Relaxed structures from a DFT study of these cases:
- a 2-atom Al cluster on Ru(0001), with a quarter layer of O in hcp hollows (2×2)
- a single Al adatom on Ru(0001), with a quarter layer of O in hcp hollows (2×2)
- a 3-atom Al cluster on Ru(0001), with a quarter layer of O in hcp hollows (2×2)
- a 4-atom Al cluster on Ru(0001), with a quarter layer of O in hcp hollows (2×2)
- a 5-atom Al cluster on Ru(0001), with a quarter layer of O in hcp hollows (2×2)
- a 6-atom Al cluster on Ru(0001), with a quarter layer of O in hcp hollows (2×2)

They can include metastable forms and reference structures, such as a clean host or a free molecule. Learned potentials proposed many of the starting structures, and made any amorphous part.

A slab (Al5O4Ru64, net moment 0.8 μB), relaxed in r2SCAN+rVV10 with the first 32 atoms held:
73
Lattice="10.788 0 0 -5.394 9.3427 0 0 0 26" pbc="T T F"
Ru -0.004 1.56 2
Ru 2.693 1.56 2
Ru 5.39 1.56 2
Ru 8.087 1.56 2
Ru -1.353 3.896 2
Ru 1.344 3.896 2
Ru 4.041 3.896 2
Ru 6.738 3.896 2
Ru -2.701 6.231 2
Ru -0.004 6.231 2
Ru 2.693 6.231 2
Ru 5.39 6.231 2
Ru -4.05 8.567 2
Ru -1.353 8.567 2
Ru 1.344 8.567 2
Ru 4.041 8.567 2
Ru 1.344 0.781 4.126
Ru 4.041 0.781 4.126
Ru 6.738 0.781 4.126
Ru 9.435 0.781 4.126
Ru -0.004 3.117 4.126
Ru 2.693 3.117 4.126
Ru 5.39 3.117 4.126
Ru 8.087 3.117 4.126
Ru -1.353 5.453 4.126
Ru 1.344 5.453 4.126
Ru 4.041 5.453 4.126
Ru 6.738 5.453 4.126
Ru -2.701 7.788 4.126
Ru -0.004 7.788 4.126
Ru 2.693 7.788 4.126
Ru 5.39 7.788 4.126
Ru 2.694 1.531 6.248
Ru 0.004 1.56 6.196
Ru 5.381 1.562 6.198
Ru 1.336 3.913 6.235
Ru 4.049 3.898 6.217
Ru -2.701 6.226 6.23
Ru 2.689 6.227 6.21
Ru 1.36 8.572 6.243
Ru 8.084 1.544 6.268
Ru -1.342 3.903 6.266
Ru 6.732 3.904 6.269
Ru -0.005 6.211 6.265
Ru 5.395 6.213 6.266
Ru -4.035 8.574 6.252
Ru -1.369 8.572 6.262
Ru 4.023 8.571 6.252
Ru 2.693 3.118 8.237
Ru 0.033 3.188 8.334
Ru 5.361 3.192 8.328
Ru 4.09 5.404 8.326
Ru 0.005 7.794 8.277
Ru 5.381 7.786 8.316
Ru 1.396 0.741 8.352
Ru 3.984 0.741 8.358
Ru 6.717 0.757 8.369
Ru 9.459 0.781 8.367
Ru 8.089 3.095 8.387
Ru -1.247 5.409 8.376
Ru 1.305 5.442 8.362
Ru 6.66 5.405 8.393
Ru 2.662 7.829 8.398
Ru -2.705 7.909 8.359
O -2.676 6.26 9.45
O 0.173 1.64 9.742
O 5.214 1.642 9.737
O 2.748 6.092 9.756
Al 8.081 0.048 10.44
Al 4.12 7.102 10.434
Al -1.241 2.496 10.483
Al 6.626 2.496 10.482
Al 8.088 1.836 12.466

A slab (Al5O4Ru64, net moment 0.8 μB), relaxed in r2SCAN+rVV10 with the first 32 atoms held:
73
Lattice="10.788 0 0 -5.394 9.3427 0 0 0 26" pbc="T T F"
Ru -0.004 1.56 2
Ru 2.693 1.56 2
Ru 5.39 1.56 2
Ru 8.087 1.56 2
Ru -1.353 3.896 2
Ru 1.344 3.896 2
Ru 4.041 3.896 2
Ru 6.738 3.896 2
Ru -2.701 6.231 2
Ru -0.004 6.231 2
Ru 2.693 6.231 2
Ru 5.39 6.231 2
Ru -4.05 8.567 2
Ru -1.353 8.567 2
Ru 1.344 8.567 2
Ru 4.041 8.567 2
Ru 1.344 0.781 4.126
Ru 4.041 0.781 4.126
Ru 6.738 0.781 4.126
Ru 9.435 0.781 4.126
Ru -0.004 3.117 4.126
Ru 2.693 3.117 4.126
Ru 5.39 3.117 4.126
Ru 8.087 3.117 4.126
Ru -1.353 5.453 4.126
Ru 1.344 5.453 4.126
Ru 4.041 5.453 4.126
Ru 6.738 5.453 4.126
Ru -2.701 7.788 4.126
Ru -0.004 7.788 4.126
Ru 2.693 7.788 4.126
Ru 5.39 7.788 4.126
Ru 2.704 1.544 6.236
Ru 0 1.567 6.197
Ru 5.384 1.559 6.21
Ru 1.32 3.911 6.25
Ru 4.046 3.9 6.218
Ru -2.705 6.234 6.231
Ru 2.689 6.222 6.199
Ru 1.355 8.578 6.244
Ru 8.081 1.543 6.253
Ru -1.338 3.905 6.252
Ru 6.725 3.909 6.267
Ru -0.008 6.213 6.264
Ru 5.394 6.221 6.267
Ru -4.037 8.572 6.264
Ru -1.37 8.577 6.266
Ru 4.027 8.573 6.268
Ru 2.694 3.116 8.238
Ru 1.423 0.777 8.333
Ru 8.08 3.11 8.316
Ru 5.372 3.183 8.325
Ru 4.092 5.391 8.327
Ru 0.006 7.795 8.278
Ru 6.757 0.735 8.398
Ru 4.012 0.752 8.363
Ru 9.448 0.802 8.367
Ru -0.013 3.181 8.354
Ru -1.249 5.389 8.36
Ru 1.282 5.423 8.36
Ru 6.657 5.409 8.393
Ru 2.662 7.781 8.369
Ru 5.371 7.801 8.379
Ru -2.688 7.901 8.376
O -2.663 6.238 9.45
O 0.155 1.671 9.746
O 2.678 6.035 9.741
O 5.296 1.678 9.756
Al 6.858 2.361 10.433
Al 2.73 9.317 10.438
Al 0.199 0.014 10.481
Al 4.129 6.83 10.479
Al 4.273 8.435 12.461

A slab (Al5O4Ru64), relaxed in r2SCAN+rVV10 with the first 32 atoms held:
73
Lattice="10.788 0 0 -5.394 9.3427 0 0 0 26" pbc="T T F"
Ru -0.004 1.56 2
Ru 2.693 1.56 2
Ru 5.39 1.56 2
Ru 8.087 1.56 2
Ru -1.353 3.896 2
Ru 1.344 3.896 2
Ru 4.041 3.896 2
Ru 6.738 3.896 2
Ru -2.701 6.231 2
Ru -0.004 6.231 2
Ru 2.693 6.231 2
Ru 5.39 6.231 2
Ru -4.05 8.567 2
Ru -1.353 8.567 2
Ru 1.344 8.567 2
Ru 4.041 8.567 2
Ru 1.344 0.781 4.126
Ru 4.041 0.781 4.126
Ru 6.738 0.781 4.126
Ru 9.435 0.781 4.126
Ru -0.004 3.117 4.126
Ru 2.693 3.117 4.126
Ru 5.39 3.117 4.126
Ru 8.087 3.117 4.126
Ru -1.353 5.453 4.126
Ru 1.344 5.453 4.126
Ru 4.041 5.453 4.126
Ru 6.738 5.453 4.126
Ru -2.701 7.788 4.126
Ru -0.004 7.788 4.126
Ru 2.693 7.788 4.126
Ru 5.39 7.788 4.126
Ru -0.014 1.548 6.215
Ru 5.389 1.561 6.211
Ru 8.088 1.557 6.232
Ru -1.368 3.896 6.208
Ru -2.715 6.244 6.225
Ru 2.707 6.233 6.195
Ru -4.046 8.55 6.223
Ru -1.367 8.584 6.238
Ru 2.721 1.558 6.267
Ru 1.343 3.915 6.25
Ru 4.055 3.898 6.274
Ru 6.738 3.905 6.264
Ru 0.02 6.229 6.254
Ru 5.383 6.224 6.278
Ru 1.354 8.563 6.269
Ru 4.052 8.559 6.256
Ru 1.346 0.74 8.292
Ru 9.375 0.736 8.332
Ru -0.018 3.128 8.313
Ru 8.073 3.109 8.326
Ru -1.381 5.474 8.28
Ru 6.727 5.454 8.313
Ru -2.691 7.805 8.306
Ru -0.034 7.801 8.34
Ru 5.441 7.81 8.3
Ru 4.044 0.742 8.444
Ru 6.82 0.731 8.354
Ru 2.676 3.15 8.382
Ru 5.397 3.217 8.378
Ru 4.129 5.409 8.38
Ru 1.386 5.456 8.434
Ru 2.699 7.869 8.364
O 5.527 1.595 9.534
O 2.864 6.336 9.583
Al -0.068 1.416 10.264
Al 2.566 1.54 10.278
Al -1.498 4.006 10.275
Al -0.164 6.291 10.28
Al 1.159 3.799 10.46
O -0.149 4.79 11.35
O 1.233 2.154 11.382

A slab (Al5O4Ru64), relaxed in RPBE with the first 32 atoms held:
73
Lattice="10.788 0 0 -5.394 9.3427 0 0 0 26" pbc="T T F"
Ru -0.004 1.56 2
Ru 2.693 1.56 2
Ru 5.39 1.56 2
Ru 8.087 1.56 2
Ru -1.353 3.896 2
Ru 1.344 3.896 2
Ru 4.041 3.896 2
Ru 6.738 3.896 2
Ru -2.701 6.231 2
Ru -0.004 6.231 2
Ru 2.693 6.231 2
Ru 5.39 6.231 2
Ru -4.05 8.567 2
Ru -1.353 8.567 2
Ru 1.344 8.567 2
Ru 4.041 8.567 2
Ru 1.344 0.781 4.126
Ru 4.041 0.781 4.126
Ru 6.738 0.781 4.126
Ru 9.435 0.781 4.126
Ru -0.004 3.117 4.126
Ru 2.693 3.117 4.126
Ru 5.39 3.117 4.126
Ru 8.087 3.117 4.126
Ru -1.353 5.453 4.126
Ru 1.344 5.453 4.126
Ru 4.041 5.453 4.126
Ru 6.738 5.453 4.126
Ru -2.701 7.788 4.126
Ru -0.004 7.788 4.126
Ru 2.693 7.788 4.126
Ru 5.39 7.788 4.126
Ru 0.003 1.556 6.237
Ru 2.693 6.231 6.236
Ru 2.698 1.54 6.29
Ru 5.388 1.562 6.255
Ru 8.088 1.556 6.305
Ru -1.349 3.896 6.305
Ru 1.334 3.915 6.318
Ru 4.043 3.915 6.288
Ru 6.738 3.896 6.309
Ru -2.704 6.232 6.255
Ru 0.007 6.224 6.316
Ru 5.373 6.22 6.288
Ru -4.029 8.572 6.29
Ru -1.363 8.573 6.306
Ru 1.356 8.561 6.316
Ru 4.02 8.566 6.318
Ru 2.694 3.107 8.346
Ru 5.399 7.792 8.346
Ru 1.397 0.751 8.399
Ru 4.026 0.773 8.419
Ru 5.348 3.162 8.417
Ru 4.112 5.412 8.443
Ru 6.679 5.467 8.417
Ru -2.702 7.805 8.419
Ru -0.019 7.797 8.391
Ru 6.711 0.765 8.479
Ru 9.468 0.766 8.466
Ru 0.026 3.096 8.467
Ru 8.097 3.111 8.505
Ru 1.336 5.441 8.543
Ru -1.352 5.485 8.478
Ru 2.699 7.802 8.543
O 2.824 6.156 9.736
O 0.209 1.437 9.921
O 5.159 1.778 9.989
O -3.01 6.323 9.991
Al 8.068 0.013 10.529
Al -0.023 4.686 10.528
Al 6.746 2.348 10.685
Al 8.082 4.663 10.684
Al -1.193 2.246 10.773

A slab (Al5O4Ru64), relaxed in PBEsol with the first 32 atoms held:
73
Lattice="10.788 0 0 -5.394 9.3427 0 0 0 26" pbc="T T F"
Ru -0.004 1.56 2
Ru 2.693 1.56 2
Ru 5.39 1.56 2
Ru 8.087 1.56 2
Ru -1.353 3.896 2
Ru 1.344 3.896 2
Ru 4.041 3.896 2
Ru 6.738 3.896 2
Ru -2.701 6.231 2
Ru -0.004 6.231 2
Ru 2.693 6.231 2
Ru 5.39 6.231 2
Ru -4.05 8.567 2
Ru -1.353 8.567 2
Ru 1.344 8.567 2
Ru 4.041 8.567 2
Ru 1.344 0.781 4.126
Ru 4.041 0.781 4.126
Ru 6.738 0.781 4.126
Ru 9.435 0.781 4.126
Ru -0.004 3.117 4.126
Ru 2.693 3.117 4.126
Ru 5.39 3.117 4.126
Ru 8.087 3.117 4.126
Ru -1.353 5.453 4.126
Ru 1.344 5.453 4.126
Ru 4.041 5.453 4.126
Ru 6.738 5.453 4.126
Ru -2.701 7.788 4.126
Ru -0.004 7.788 4.126
Ru 2.693 7.788 4.126
Ru 5.39 7.788 4.126
Ru 2.698 1.536 6.239
Ru 0.003 1.556 6.19
Ru 5.385 1.562 6.204
Ru 8.086 1.551 6.241
Ru -1.345 3.9 6.241
Ru 4.048 3.915 6.234
Ru -2.705 6.234 6.205
Ru 2.691 6.232 6.193
Ru 5.375 6.216 6.234
Ru -4.026 8.575 6.239
Ru -1.368 8.576 6.247
Ru 1.334 3.914 6.252
Ru 6.734 3.898 6.252
Ru 0.006 6.22 6.254
Ru 1.359 8.564 6.254
Ru 4.02 8.566 6.252
Ru 2.695 3.107 8.25
Ru 1.413 0.742 8.317
Ru 3.993 0.75 8.333
Ru 5.353 3.19 8.327
Ru 4.118 5.408 8.338
Ru 6.656 5.448 8.327
Ru -2.699 7.846 8.333
Ru -0.021 7.798 8.285
Ru 5.399 7.791 8.25
Ru 6.727 0.76 8.369
Ru 9.449 0.755 8.355
Ru 0.026 3.118 8.355
Ru 8.095 3.112 8.378
Ru 1.318 5.434 8.406
Ru -1.34 5.473 8.369
Ru 2.696 7.82 8.406
O 2.795 6.172 9.542
O 0.175 1.456 9.717
O 5.213 1.679 9.736
O -2.893 6.325 9.736
Al 8.074 0.024 10.377
Al -0.029 4.674 10.377
Al 6.749 2.344 10.501
Al 8.088 4.662 10.501
Al -1.225 2.264 10.569

A slab (Al5O4Ru64), relaxed in RPBE with the first 32 atoms held:
73
Lattice="10.788 0 0 -5.394 9.3427 0 0 0 26" pbc="T T F"
Ru -0.004 1.56 2
Ru 2.693 1.56 2
Ru 5.39 1.56 2
Ru 8.087 1.56 2
Ru -1.353 3.896 2
Ru 1.344 3.896 2
Ru 4.041 3.896 2
Ru 6.738 3.896 2
Ru -2.701 6.231 2
Ru -0.004 6.231 2
Ru 2.693 6.231 2
Ru 5.39 6.231 2
Ru -4.05 8.567 2
Ru -1.353 8.567 2
Ru 1.344 8.567 2
Ru 4.041 8.567 2
Ru 1.344 0.781 4.126
Ru 4.041 0.781 4.126
Ru 6.738 0.781 4.126
Ru 9.435 0.781 4.126
Ru -0.004 3.117 4.126
Ru 2.693 3.117 4.126
Ru 5.39 3.117 4.126
Ru 8.087 3.117 4.126
Ru -1.353 5.453 4.126
Ru 1.344 5.453 4.126
Ru 4.041 5.453 4.126
Ru 6.738 5.453 4.126
Ru -2.701 7.788 4.126
Ru -0.004 7.788 4.126
Ru 2.693 7.788 4.126
Ru 5.39 7.788 4.126
Ru 0.002 1.561 6.242
Ru 5.383 1.562 6.245
Ru 2.694 1.536 6.299
Ru 8.086 1.55 6.322
Ru -1.349 3.902 6.321
Ru 1.337 3.912 6.289
Ru 4.049 3.898 6.273
Ru 6.74 3.905 6.326
Ru -2.702 6.226 6.268
Ru -0.005 6.218 6.319
Ru 2.69 6.228 6.251
Ru 5.399 6.22 6.321
Ru -4.038 8.571 6.303
Ru -1.366 8.569 6.314
Ru 1.358 8.571 6.296
Ru 4.026 8.572 6.306
Ru 2.693 3.121 8.323
Ru 1.384 0.749 8.44
Ru 4.002 0.751 8.447
Ru 0.027 3.171 8.422
Ru 5.365 3.171 8.415
Ru 4.071 5.421 8.413
Ru 0.008 7.796 8.369
Ru 5.378 7.793 8.411
Ru 6.704 0.765 8.458
Ru 9.475 0.789 8.456
Ru 8.088 3.095 8.49
Ru -1.262 5.416 8.473
Ru 6.669 5.413 8.497
Ru 1.318 5.455 8.451
Ru 2.664 7.804 8.51
Ru -2.703 7.895 8.452
O -2.673 6.269 9.614
O 0.221 1.663 9.922
O 5.157 1.669 9.925
O 2.756 6.069 9.936
Al 8.082 0.052 10.583
Al -1.237 2.501 10.646
Al 6.622 2.494 10.645
Al 4.162 7.09 10.601
Al 8.089 1.847 12.705

A slab (Al5O4Ru64), relaxed in PBEsol with the first 32 atoms held:
73
Lattice="10.788 0 0 -5.394 9.3427 0 0 0 26" pbc="T T F"
Ru -0.004 1.56 2
Ru 2.693 1.56 2
Ru 5.39 1.56 2
Ru 8.087 1.56 2
Ru -1.353 3.896 2
Ru 1.344 3.896 2
Ru 4.041 3.896 2
Ru 6.738 3.896 2
Ru -2.701 6.231 2
Ru -0.004 6.231 2
Ru 2.693 6.231 2
Ru 5.39 6.231 2
Ru -4.05 8.567 2
Ru -1.353 8.567 2
Ru 1.344 8.567 2
Ru 4.041 8.567 2
Ru 1.344 0.781 4.126
Ru 4.041 0.781 4.126
Ru 6.738 0.781 4.126
Ru 9.435 0.781 4.126
Ru -0.004 3.117 4.126
Ru 2.693 3.117 4.126
Ru 5.39 3.117 4.126
Ru 8.087 3.117 4.126
Ru -1.353 5.453 4.126
Ru 1.344 5.453 4.126
Ru 4.041 5.453 4.126
Ru 6.738 5.453 4.126
Ru -2.701 7.788 4.126
Ru -0.004 7.788 4.126
Ru 2.693 7.788 4.126
Ru 5.39 7.788 4.126
Ru 2.694 1.534 6.243
Ru 0.003 1.56 6.192
Ru 5.381 1.562 6.194
Ru 1.337 3.913 6.231
Ru 4.047 3.898 6.215
Ru -2.701 6.225 6.225
Ru 2.689 6.227 6.203
Ru -4.036 8.574 6.244
Ru 1.358 8.572 6.236
Ru 4.024 8.572 6.244
Ru 8.085 1.545 6.26
Ru -1.343 3.902 6.26
Ru 6.733 3.904 6.264
Ru -0.004 6.213 6.258
Ru 5.395 6.213 6.259
Ru -1.367 8.571 6.253
Ru 2.693 3.119 8.23
Ru 1.392 0.745 8.337
Ru 3.993 0.746 8.342
Ru 6.708 0.761 8.35
Ru 0.033 3.178 8.32
Ru 5.359 3.182 8.315
Ru 4.081 5.411 8.318
Ru 0.006 7.793 8.268
Ru 5.382 7.789 8.301
Ru -2.703 7.904 8.343
Ru 9.468 0.783 8.351
Ru 8.089 3.099 8.372
Ru -1.252 5.412 8.362
Ru 1.311 5.446 8.35
Ru 6.662 5.409 8.382
Ru 2.662 7.827 8.379
O -2.676 6.263 9.436
O 0.179 1.625 9.724
O 5.204 1.628 9.723
O 2.73 6.105 9.73
Al 8.074 0.051 10.421
Al 4.139 7.112 10.415
Al -1.24 2.513 10.466
Al 6.624 2.514 10.465
Al 8.089 1.844 12.469

A slab (Al6O4Ru64), relaxed in r2SCAN+rVV10 with the first 32 atoms held:
74
Lattice="10.788 0 0 -5.394 9.3427 0 0 0 26" pbc="T T F"
Ru -0.004 1.56 2
Ru 2.693 1.56 2
Ru 5.39 1.56 2
Ru 8.087 1.56 2
Ru -1.353 3.896 2
Ru 1.344 3.896 2
Ru 4.041 3.896 2
Ru 6.738 3.896 2
Ru -2.701 6.231 2
Ru -0.004 6.231 2
Ru 2.693 6.231 2
Ru 5.39 6.231 2
Ru -4.05 8.567 2
Ru -1.353 8.567 2
Ru 1.344 8.567 2
Ru 4.041 8.567 2
Ru 1.344 0.781 4.126
Ru 4.041 0.781 4.126
Ru 6.738 0.781 4.126
Ru 9.435 0.781 4.126
Ru -0.004 3.117 4.126
Ru 2.693 3.117 4.126
Ru 5.39 3.117 4.126
Ru 8.087 3.117 4.126
Ru -1.353 5.453 4.126
Ru 1.344 5.453 4.126
Ru 4.041 5.453 4.126
Ru 6.738 5.453 4.126
Ru -2.701 7.788 4.126
Ru -0.004 7.788 4.126
Ru 2.693 7.788 4.126
Ru 5.39 7.788 4.126
Ru -0.009 1.573 6.188
Ru 5.384 1.565 6.199
Ru -1.335 3.905 6.229
Ru 1.324 3.915 6.25
Ru 4.05 3.896 6.222
Ru 6.72 3.897 6.232
Ru -2.7 6.226 6.205
Ru 2.693 6.226 6.209
Ru -4.043 8.573 6.248
Ru 1.351 8.568 6.247
Ru 2.707 1.536 6.262
Ru 8.083 1.548 6.253
Ru -0.004 6.217 6.264
Ru 5.39 6.229 6.255
Ru -1.362 8.587 6.271
Ru 4.03 8.569 6.258
Ru 2.689 3.119 8.258
Ru 8.073 3.13 8.296
Ru -0.012 3.196 8.335
Ru 5.376 3.182 8.321
Ru -1.319 5.417 8.349
Ru 4.088 5.392 8.324
Ru 6.71 5.407 8.325
Ru -0.005 7.781 8.298
Ru 6.735 0.744 8.369
Ru 1.353 0.816 8.36
Ru 4.05 0.786 8.448
Ru 9.43 0.797 8.376
Ru 1.302 5.428 8.355
Ru -2.674 7.778 8.384
Ru 2.672 7.781 8.397
Ru 5.393 7.802 8.396
O -0.006 1.752 9.745
O 5.375 1.758 9.785
O 2.755 6.007 9.779
O -2.734 6.062 9.783
Al 6.975 2.345 10.445
Al -2.736 9.311 10.374
Al 4.054 7.028 10.539
Al 6.706 6.998 10.545
Al 2.697 9.31 10.453
Al -0.004 0.151 10.588

A slab (Al6O4Ru64), relaxed in r2SCAN+rVV10 with the first 32 atoms held:
74
Lattice="10.788 0 0 -5.394 9.3427 0 0 0 26" pbc="T T F"
Ru -0.004 1.56 2
Ru 2.693 1.56 2
Ru 5.39 1.56 2
Ru 8.087 1.56 2
Ru -1.353 3.896 2
Ru 1.344 3.896 2
Ru 4.041 3.896 2
Ru 6.738 3.896 2
Ru -2.701 6.231 2
Ru -0.004 6.231 2
Ru 2.693 6.231 2
Ru 5.39 6.231 2
Ru -4.05 8.567 2
Ru -1.353 8.567 2
Ru 1.344 8.567 2
Ru 4.041 8.567 2
Ru 1.344 0.781 4.126
Ru 4.041 0.781 4.126
Ru 6.738 0.781 4.126
Ru 9.435 0.781 4.126
Ru -0.004 3.117 4.126
Ru 2.693 3.117 4.126
Ru 5.39 3.117 4.126
Ru 8.087 3.117 4.126
Ru -1.353 5.453 4.126
Ru 1.344 5.453 4.126
Ru 4.041 5.453 4.126
Ru 6.738 5.453 4.126
Ru -2.701 7.788 4.126
Ru -0.004 7.788 4.126
Ru 2.693 7.788 4.126
Ru 5.39 7.788 4.126
Ru -0.006 1.568 6.2
Ru 5.388 1.561 6.189
Ru -1.332 3.909 6.239
Ru 1.321 3.909 6.239
Ru -2.697 6.229 6.2
Ru -0.006 6.207 6.239
Ru 2.685 6.229 6.201
Ru 2.702 1.541 6.252
Ru 8.074 1.541 6.252
Ru 4.062 3.897 6.252
Ru 6.715 3.896 6.251
Ru 5.388 6.216 6.256
Ru -4.037 8.576 6.256
Ru -1.365 8.586 6.251
Ru 1.355 8.587 6.252
Ru 4.027 8.575 6.255
Ru 2.683 3.122 8.266
Ru 8.095 3.122 8.266
Ru -0.005 3.216 8.335
Ru -1.268 5.404 8.336
Ru 1.258 5.404 8.336
Ru -0.005 7.778 8.266
Ru 1.39 0.784 8.384
Ru 4.009 0.763 8.423
Ru 6.768 0.764 8.423
Ru 9.388 0.785 8.382
Ru 5.389 3.154 8.423
Ru 4.061 5.412 8.384
Ru 6.716 5.411 8.383
Ru -2.676 7.828 8.383
Ru 2.666 7.828 8.383
Ru 5.389 7.789 8.388
O 5.389 1.56 9.612
O -0.005 1.734 9.691
O -2.553 6.145 9.69
O 2.542 6.145 9.691
Al 5.389 4.687 10.419
Al -2.713 9.339 10.419
Al 2.703 9.339 10.417
Al -0.005 0.079 10.506
Al -3.986 6.973 10.505
Al 3.975 6.973 10.506

A slab (Al6O4Ru64, net moment 1.1 μB), relaxed in r2SCAN+rVV10 with the first 32 atoms held:
74
Lattice="10.788 0 0 -5.394 9.3427 0 0 0 26" pbc="T T F"
Ru -0.004 1.56 2
Ru 2.693 1.56 2
Ru 5.39 1.56 2
Ru 8.087 1.56 2
Ru -1.353 3.896 2
Ru 1.344 3.896 2
Ru 4.041 3.896 2
Ru 6.738 3.896 2
Ru -2.701 6.231 2
Ru -0.004 6.231 2
Ru 2.693 6.231 2
Ru 5.39 6.231 2
Ru -4.05 8.567 2
Ru -1.353 8.567 2
Ru 1.344 8.567 2
Ru 4.041 8.567 2
Ru 1.344 0.781 4.126
Ru 4.041 0.781 4.126
Ru 6.738 0.781 4.126
Ru 9.435 0.781 4.126
Ru -0.004 3.117 4.126
Ru 2.693 3.117 4.126
Ru 5.39 3.117 4.126
Ru 8.087 3.117 4.126
Ru -1.353 5.453 4.126
Ru 1.344 5.453 4.126
Ru 4.041 5.453 4.126
Ru 6.738 5.453 4.126
Ru -2.701 7.788 4.126
Ru -0.004 7.788 4.126
Ru 2.693 7.788 4.126
Ru 5.39 7.788 4.126
Ru 2.704 1.537 6.235
Ru 0.002 1.566 6.21
Ru 5.383 1.563 6.211
Ru 8.088 1.554 6.246
Ru -1.337 3.898 6.237
Ru 1.319 3.914 6.248
Ru 4.051 3.904 6.218
Ru 6.723 3.901 6.24
Ru -2.702 6.234 6.223
Ru 2.692 6.228 6.211
Ru -1.363 8.585 6.245
Ru 1.355 8.565 6.235
Ru -0.004 6.213 6.258
Ru 5.389 6.224 6.258
Ru -4.043 8.576 6.259
Ru 4.029 8.572 6.264
Ru 2.692 3.114 8.237
Ru 1.432 0.775 8.337
Ru 6.732 0.751 8.345
Ru 8.069 3.13 8.313
Ru 5.368 3.193 8.327
Ru 4.085 5.388 8.333
Ru 6.732 5.42 8.346
Ru -0.005 7.788 8.27
Ru -2.666 7.85 8.347
Ru 4.014 0.767 8.353
Ru 9.429 0.795 8.398
Ru -0.01 3.207 8.352
Ru -1.312 5.411 8.357
Ru 1.283 5.409 8.357
Ru 2.655 7.794 8.411
Ru 5.396 7.787 8.447
O 0.188 1.701 9.735
O 5.285 1.691 9.753
O 2.678 5.977 9.756
O -2.623 6.261 9.793
Al 8.049 0.022 10.419
Al 6.865 2.341 10.428
Al 0.01 0.094 10.514
Al 3.951 6.978 10.519
Al 6.71 7.001 10.522
Al 5.306 7.842 12.555

A slab (Al6O4Ru64), relaxed in r2SCAN+rVV10 with the first 32 atoms held:
74
Lattice="10.788 0 0 -5.394 9.3427 0 0 0 26" pbc="T T F"
Ru -0.004 1.56 2
Ru 2.693 1.56 2
Ru 5.39 1.56 2
Ru 8.087 1.56 2
Ru -1.353 3.896 2
Ru 1.344 3.896 2
Ru 4.041 3.896 2
Ru 6.738 3.896 2
Ru -2.701 6.231 2
Ru -0.004 6.231 2
Ru 2.693 6.231 2
Ru 5.39 6.231 2
Ru -4.05 8.567 2
Ru -1.353 8.567 2
Ru 1.344 8.567 2
Ru 4.041 8.567 2
Ru 1.344 0.781 4.126
Ru 4.041 0.781 4.126
Ru 6.738 0.781 4.126
Ru 9.435 0.781 4.126
Ru -0.004 3.117 4.126
Ru 2.693 3.117 4.126
Ru 5.39 3.117 4.126
Ru 8.087 3.117 4.126
Ru -1.353 5.453 4.126
Ru 1.344 5.453 4.126
Ru 4.041 5.453 4.126
Ru 6.738 5.453 4.126
Ru -2.701 7.788 4.126
Ru -0.004 7.788 4.126
Ru 2.693 7.788 4.126
Ru 5.39 7.788 4.126
Ru 0.009 1.564 6.223
Ru 5.381 1.563 6.23
Ru 8.108 1.564 6.244
Ru 1.337 3.897 6.214
Ru 4.034 3.896 6.221
Ru 6.747 3.904 6.223
Ru -2.701 6.227 6.23
Ru 2.691 6.219 6.231
Ru -1.366 8.565 6.211
Ru 1.35 8.563 6.216
Ru 4.038 8.575 6.222
Ru 2.689 1.559 6.251
Ru -1.337 3.911 6.273
Ru -0.006 6.222 6.255
Ru 5.4 6.227 6.257
Ru -4.041 8.568 6.274
Ru 6.755 0.779 8.332
Ru 0.017 3.17 8.345
Ru 2.701 3.159 8.309
Ru 5.4 3.205 8.331
Ru 1.325 5.405 8.34
Ru 4.077 5.464 8.306
Ru -0.015 7.82 8.307
Ru 2.737 7.767 8.329
Ru 5.352 7.773 8.29
Ru 4 0.716 8.359
Ru 9.474 0.737 8.366
Ru 1.371 0.758 8.369
Ru 8.096 3.119 8.36
Ru -1.268 5.417 8.39
Ru 6.65 5.415 8.366
Ru -2.717 7.887 8.365
O -2.72 6.25 9.468
O 0.103 1.694 9.807
Al 1.267 6.941 10.247
Al 3.989 2.356 10.256
Al 6.654 2.389 10.344
Al 5.405 0.02 10.436
Al 2.677 9.194 10.4
Al 9.275 2.198 10.451
O 5.273 1.653 11.363
O 1.284 8.375 11.377

A slab (Al6O4Ru64), relaxed in RPBE with the first 32 atoms held:
74
Lattice="10.788 0 0 -5.394 9.3427 0 0 0 26" pbc="T T F"
Ru -0.004 1.56 2
Ru 2.693 1.56 2
Ru 5.39 1.56 2
Ru 8.087 1.56 2
Ru -1.353 3.896 2
Ru 1.344 3.896 2
Ru 4.041 3.896 2
Ru 6.738 3.896 2
Ru -2.701 6.231 2
Ru -0.004 6.231 2
Ru 2.693 6.231 2
Ru 5.39 6.231 2
Ru -4.05 8.567 2
Ru -1.353 8.567 2
Ru 1.344 8.567 2
Ru 4.041 8.567 2
Ru 1.344 0.781 4.126
Ru 4.041 0.781 4.126
Ru 6.738 0.781 4.126
Ru 9.435 0.781 4.126
Ru -0.004 3.117 4.126
Ru 2.693 3.117 4.126
Ru 5.39 3.117 4.126
Ru 8.087 3.117 4.126
Ru -1.353 5.453 4.126
Ru 1.344 5.453 4.126
Ru 4.041 5.453 4.126
Ru 6.738 5.453 4.126
Ru -2.701 7.788 4.126
Ru -0.004 7.788 4.126
Ru 2.693 7.788 4.126
Ru 5.39 7.788 4.126
Ru -0.004 1.57 6.243
Ru 5.382 1.564 6.246
Ru -2.7 6.224 6.249
Ru 2.702 1.544 6.349
Ru 8.085 1.548 6.307
Ru -1.338 3.905 6.287
Ru 1.331 3.911 6.302
Ru 4.047 3.884 6.259
Ru 6.729 3.893 6.281
Ru -0.006 6.229 6.319
Ru 2.69 6.23 6.266
Ru 5.402 6.239 6.288
Ru -4.054 8.573 6.319
Ru -1.358 8.581 6.342
Ru 1.327 8.563 6.279
Ru 4.049 8.575 6.297
Ru 4.024 5.401 8.349
Ru -0.02 3.146 8.404
Ru 5.393 3.124 8.388
Ru 8.078 3.125 8.393
Ru 2.702 3.152 8.37
Ru -1.36 5.435 8.422
Ru 6.758 5.419 8.399
Ru 0.009 7.762 8.408
Ru 2.687 7.803 8.392
Ru 6.716 0.739 8.47
Ru 1.33 0.811 8.482
Ru 9.451 0.801 8.478
Ru 1.402 5.465 8.455
Ru -2.68 7.74 8.485
Ru 5.368 7.791 8.476
Ru 4.064 0.78 8.553
O 0.023 1.762 9.945
O 5.363 1.789 9.981
O -2.797 6.078 10.015
O 2.858 5.099 10.128
Al -2.749 9.267 10.529
Al 7.038 2.283 10.594
Al 3.663 6.683 10.57
Al 2.673 9.154 10.588
Al 6.501 6.929 10.663
Al -0.072 0.129 10.788
